Relaxed point defects in Zn3Si2P2Se4 (I-42d)

Each is one defect in a periodic cell, named by the atoms that it adds and removes. Nearby atoms may have rearranged, and its site needn't be the most stable one. Unless it was free, the lattice is the bulk crystal's, which may come from another functional.

Se in place of one P atom (P35Se73Si36Zn54, charge +1), relaxed in r2SCAN:
198
Lattice="16.2263 0 0 0 16.2263 0 8.1131 8.1131 16.1724" pbc="T T T"
Se 1.374 1.579 1.313
Se 6.8 1.551 1.321
Se 12.198 1.562 1.324
Se 9.459 3.845 1.324
Se 14.853 3.848 1.323
Se 4.045 3.869 1.307
Se 1.37 6.98 1.321
Se 6.79 6.975 1.326
Se 12.193 6.977 1.323
Se 4.044 9.254 1.326
Se 9.453 9.255 1.324
Se 14.856 9.257 1.324
Se 1.374 12.381 1.329
Se 6.783 12.381 1.327
Se 12.196 12.382 1.325
Se 4.058 14.671 1.316
Se 9.454 14.661 1.327
Se 14.861 14.663 1.328
Zn 2.564 16.116 2.6
Si 5.492 2.8 2.687
Zn 2.705 5.442 2.712
Zn 8.145 5.422 2.702
Zn 13.517 5.415 2.711
Zn 2.701 10.809 2.712
Zn 8.121 10.811 2.713
Zn 13.518 10.812 2.712
Zn 8.153 16.219 2.727
Zn 13.518 16.22 2.712
Si 10.832 2.707 2.769
Si 16.212 2.704 2.769
Si 5.417 8.116 2.771
Si 10.824 8.116 2.772
Si 16.223 8.118 2.772
Si 5.41 13.507 2.773
Si 10.826 13.517 2.773
Si 16.217 13.504 2.773
P 6.729 4.076 4.047
P 12.124 4.059 4.042
P 17.507 4.083 4.015
P 4.113 6.769 4.046
P 9.528 6.764 4.045
P 14.92 6.768 4.039
P 6.713 9.465 4.042
P 12.119 9.465 4.042
P 17.524 9.465 4.042
P 4.113 12.162 4.039
P 9.526 12.164 4.04
P 14.921 12.161 4.044
P 6.729 14.857 4.035
P 12.123 14.87 4.043
Se 4.119 17.58 4.044
P 9.538 17.578 4.043
P 14.924 17.578 4.042
P 17.508 14.85 4.069
Si 5.408 5.423 5.312
Si 10.825 5.411 5.312
Si 16.214 5.427 5.312
Si 5.415 10.813 5.314
Si 10.822 10.813 5.313
Si 16.223 10.812 5.312
Si 10.83 16.221 5.316
Si 16.211 16.227 5.316
Zn 8.15 2.714 5.354
Zn 13.521 2.71 5.373
Zn 2.701 8.122 5.373
Zn 8.123 8.119 5.367
Zn 13.52 8.119 5.372
Zn 2.706 13.491 5.372
Zn 8.14 13.508 5.382
Zn 13.521 13.516 5.371
Si 5.491 16.131 5.397
Zn 18.787 2.819 5.488
Se 4.054 4.263 6.771
Se 9.451 4.269 6.76
Se 14.856 4.271 6.759
Se 12.196 6.548 6.758
Se 6.782 6.55 6.754
Se 17.598 6.55 6.755
Se 4.041 9.677 6.761
Se 9.45 9.676 6.762
Se 14.854 9.676 6.762
Se 6.786 11.956 6.76
Se 12.193 11.953 6.759
Se 17.595 11.95 6.763
Se 4.042 15.064 6.78
Se 9.454 15.084 6.762
Se 14.851 15.085 6.764
Se 6.799 17.382 6.762
Se 12.198 17.367 6.759
Se 17.597 17.354 6.772
Zn 5.409 8.114 8.093
Zn 10.823 8.111 8.088
Zn 16.226 8.114 8.09
Zn 5.427 13.487 8.135
Zn 10.826 13.514 8.091
Zn 16.226 13.515 8.093
Zn 5.406 18.923 8.136
Zn 10.824 18.928 8.09
Zn 16.215 18.939 8.108
Se 9.257 6.74 9.413
Se 14.666 6.739 9.413
Se 20.075 6.74 9.416
Se 6.975 9.483 9.414
Se 12.385 9.484 9.412
Se 17.793 9.481 9.413
Se 9.256 12.149 9.415
Se 14.663 12.147 9.415
Se 20.067 12.136 9.424
Se 6.977 14.894 9.421
Se 12.385 14.894 9.412
Se 17.791 14.888 9.415
Se 20.069 17.547 9.425
Se 9.259 17.557 9.415
Se 14.663 17.556 9.417
Se 6.978 20.303 9.417
Se 12.385 20.304 9.411
Se 17.794 20.302 9.415
Zn 10.819 10.814 10.801
Zn 16.228 10.814 10.801
Zn 21.639 10.808 10.812
Zn 10.821 16.222 10.804
Zn 16.227 16.224 10.807
Zn 21.639 16.218 10.82
Zn 10.819 21.633 10.802
Zn 16.226 21.636 10.805
Zn 21.634 21.635 10.809
Si 8.116 8.111 10.86
Si 13.525 8.112 10.859
Si 18.933 8.112 10.863
Si 8.119 13.519 10.865
Si 13.524 13.523 10.86
Si 18.931 13.52 10.866
Si 8.119 18.928 10.864
Si 13.522 18.933 10.862
Si 18.93 18.931 10.867
P 6.766 6.812 12.131
P 12.174 6.812 12.129
P 17.584 6.811 12.131
P 9.467 9.412 12.129
P 14.879 9.41 12.128
P 20.284 9.408 12.134
P 6.766 12.221 12.132
P 12.171 12.224 12.126
P 17.582 12.218 12.131
P 9.468 14.822 12.131
P 14.877 14.819 12.13
P 20.283 14.816 12.136
P 6.767 17.631 12.134
P 12.172 17.632 12.127
P 17.582 17.628 12.133
P 9.469 20.23 12.13
P 14.878 20.228 12.13
P 20.285 20.228 12.133
Si 10.821 8.113 13.392
Si 16.235 8.116 13.395
Si 21.639 8.11 13.399
Zn 13.531 10.824 13.443
Si 10.821 13.524 13.394
Si 16.235 13.524 13.395
Si 21.64 13.52 13.401
Zn 13.53 16.234 13.45
Si 10.822 18.932 13.397
Si 16.232 18.932 13.4
Si 21.641 18.932 13.401
Zn 8.118 10.816 13.456
Zn 18.937 10.818 13.458
Zn 8.118 16.226 13.46
Zn 18.935 16.226 13.461
Zn 8.116 21.632 13.457
Zn 13.525 21.632 13.453
Zn 18.935 21.634 13.459
Se 11.956 9.498 14.838
Se 17.37 9.487 14.848
Se 22.776 9.488 14.847
Se 20.499 12.149 14.847
Se 9.679 12.156 14.844
Se 15.092 12.151 14.839
Se 11.953 14.909 14.839
Se 17.366 14.896 14.848
Se 22.773 14.898 14.847
Se 9.681 17.563 14.844
Se 15.091 17.56 14.845
Se 20.5 17.559 14.845
Se 11.96 20.305 14.847
Se 17.368 20.305 14.849
Se 22.777 20.306 14.85
Se 9.684 22.968 14.843
Se 15.095 22.965 14.841
Se 20.5 22.965 14.846
Zn 13.524 8.121 16.12
Zn 13.543 13.56 16.124
Zn 8.107 8.107 16.151
Zn 18.937 8.114 16.165
Zn 8.112 13.53 16.164
Zn 18.937 13.529 16.164
Zn 8.114 18.931 16.167
Zn 13.523 18.929 16.163
Zn 18.936 18.932 16.167

One Zn vacancy (P36Se72Si36Zn53, charge -2), relaxed in r2SCAN:
197
Lattice="16.2263 0 0 0 16.2263 0 8.1131 8.1131 16.1724" pbc="T T T"
Zn 5.402 5.398 0.007
Zn 16.226 5.378 0.005
Zn 10.82 10.83 0.002
Zn 0.001 10.85 0.004
Se 1.28 1.521 1.318
Se 12.218 1.547 1.339
Se 6.771 1.56 1.331
Se 4.025 3.84 1.325
Se 9.458 3.841 1.331
Se 1.369 6.966 1.332
Se 6.781 6.969 1.329
Se 12.192 6.968 1.337
Se 4.037 9.258 1.336
Se 9.447 9.256 1.328
Se 14.859 9.261 1.333
Se 6.769 12.385 1.332
Se 12.201 12.385 1.322
Se 4.01 14.682 1.343
Se 9.457 14.666 1.33
Se 14.95 14.702 1.316
Se 14.865 3.847 1.351
Se 1.365 12.378 1.351
Zn 2.693 5.394 2.73
Zn 8.115 5.399 2.714
Zn 13.547 5.398 2.724
Zn 2.681 10.825 2.723
Zn 8.108 10.823 2.713
Zn 13.53 10.833 2.73
Zn 8.111 16.224 2.712
Zn 13.62 16.17 2.691
Zn 2.606 16.282 2.699
Si 5.393 2.699 2.774
Si 10.838 2.687 2.768
Si 16.281 2.67 2.759
Si 5.409 8.113 2.774
Si 10.818 8.111 2.774
Si 16.227 8.113 2.777
Si 5.388 13.538 2.769
Si 10.834 13.526 2.773
Si 16.174 13.554 2.759
P 6.706 4.05 4.038
P 12.121 4.053 4.045
P 4.112 6.757 4.042
P 9.517 6.758 4.042
P 6.708 9.467 4.043
P 12.113 9.468 4.042
P 4.104 12.172 4.045
P 9.519 12.173 4.036
P 6.703 14.876 4.041
P 12.13 14.884 4.034
P 4.096 17.57 4.037
P 9.522 17.575 4.038
P 17.514 4.064 4.061
P 14.929 6.768 4.056
P 17.523 9.458 4.057
P 14.938 12.162 4.06
P 17.515 14.864 4.057
P 14.936 17.588 4.054
Si 5.412 5.405 5.31
Si 10.818 5.402 5.307
Si 16.232 5.415 5.324
Si 5.408 10.825 5.308
Si 10.814 10.821 5.309
Si 16.219 10.812 5.324
Si 5.404 16.235 5.306
Si 10.822 16.219 5.304
Si 16.225 16.228 5.31
Zn 2.7 2.709 5.361
Zn 8.117 2.701 5.359
Zn 13.537 2.701 5.367
Zn 2.708 8.109 5.371
Zn 8.115 8.115 5.367
Zn 13.52 8.121 5.37
Zn 8.115 13.529 5.359
Zn 13.53 13.525 5.358
Zn 18.917 13.529 5.369
Se 4.043 4.268 6.761
Se 9.443 4.266 6.757
Se 14.852 4.277 6.771
Se 6.782 6.55 6.755
Se 12.184 6.549 6.752
Se 17.605 6.555 6.77
Se 4.043 9.678 6.756
Se 9.445 9.678 6.759
Se 14.848 9.672 6.773
Se 17.6 11.949 6.769
Se 6.785 11.961 6.754
Se 12.184 11.961 6.755
Se 4.042 15.088 6.76
Se 9.444 15.087 6.758
Se 14.85 15.088 6.768
Se 6.784 17.367 6.755
Se 12.185 17.366 6.756
Se 17.603 17.367 6.765
Zn 5.411 8.114 8.091
Zn 10.816 8.11 8.092
Zn 16.227 8.112 8.085
Zn 5.411 13.525 8.084
Zn 10.814 13.523 8.085
Zn 16.224 13.524 8.077
Zn 5.415 18.928 8.085
Zn 10.817 18.926 8.084
Zn 16.229 18.928 8.077
Se 9.254 6.739 9.407
Se 14.67 6.735 9.402
Se 20.062 6.741 9.402
Se 6.97 9.487 9.408
Se 12.388 9.485 9.404
Se 17.782 9.49 9.403
Se 9.254 12.156 9.414
Se 14.664 12.157 9.419
Se 20.075 12.157 9.415
Se 6.971 14.894 9.418
Se 12.376 14.895 9.42
Se 17.788 14.893 9.418
Se 9.257 17.558 9.417
Se 14.664 17.559 9.416
Se 20.076 17.556 9.417
Se 6.972 20.296 9.416
Se 12.377 20.295 9.417
Se 17.788 20.295 9.421
Zn 21.637 5.425 10.803
Si 13.527 8.105 10.849
Zn 10.811 10.803 10.805
Zn 16.229 10.818 10.804
Zn 21.63 10.809 10.815
Zn 10.809 16.223 10.816
Zn 16.223 16.224 10.807
Zn 21.637 16.224 10.815
Zn 10.814 21.641 10.815
Zn 16.217 21.63 10.805
Si 8.112 8.113 10.864
Si 18.924 8.119 10.85
Si 8.106 13.516 10.868
Si 13.515 13.52 10.866
Si 18.933 13.524 10.864
Si 8.121 18.935 10.868
Si 13.518 18.926 10.864
Si 18.937 18.93 10.865
P 6.75 6.823 12.117
P 12.175 6.825 12.113
P 17.571 6.814 12.117
P 9.474 9.403 12.118
P 14.88 9.408 12.117
P 20.273 9.401 12.115
P 6.77 12.209 12.136
P 12.167 12.218 12.127
P 17.581 12.225 12.131
P 9.461 14.815 12.134
P 14.871 14.821 12.132
P 20.286 14.817 12.137
P 6.764 17.634 12.132
P 12.164 17.633 12.137
P 17.58 17.629 12.13
P 9.454 20.243 12.139
P 14.869 20.225 12.132
P 20.286 20.233 12.126
Si 10.783 8.061 13.415
Si 16.225 8.112 13.396
Si 21.668 8.166 13.415
Zn 13.514 10.795 13.448
Zn 18.943 10.807 13.444
Si 10.801 13.501 13.405
Si 16.225 13.521 13.399
Si 21.64 13.505 13.4
Si 10.811 18.946 13.4
Si 16.227 18.93 13.398
Si 21.652 18.95 13.403
Zn 13.505 21.646 13.441
Zn 18.944 21.659 13.446
Zn 8.057 10.722 13.475
Zn 8.113 16.226 13.46
Zn 13.515 16.224 13.459
Zn 18.938 16.229 13.458
Zn 8.168 21.732 13.477
Se 11.96 9.479 14.821
Se 17.371 9.482 14.841
Se 9.66 12.122 14.831
Se 15.082 12.148 14.836
Se 20.499 12.136 14.849
Se 11.954 14.882 14.841
Se 17.368 14.893 14.844
Se 22.779 14.884 14.843
Se 9.673 17.568 14.842
Se 15.084 17.56 14.844
Se 20.498 17.57 14.839
Se 11.951 20.316 14.85
Se 17.37 20.308 14.833
Se 22.79 20.331 14.832
Se 15.077 22.97 14.839
Se 20.493 22.976 14.822
Se 22.816 9.394 14.853
Se 9.636 23.059 14.854
Zn 13.49 8.117 16.168
Zn 18.961 8.113 16.167
Zn 18.942 13.516 16.166
Zn 13.511 18.939 16.166
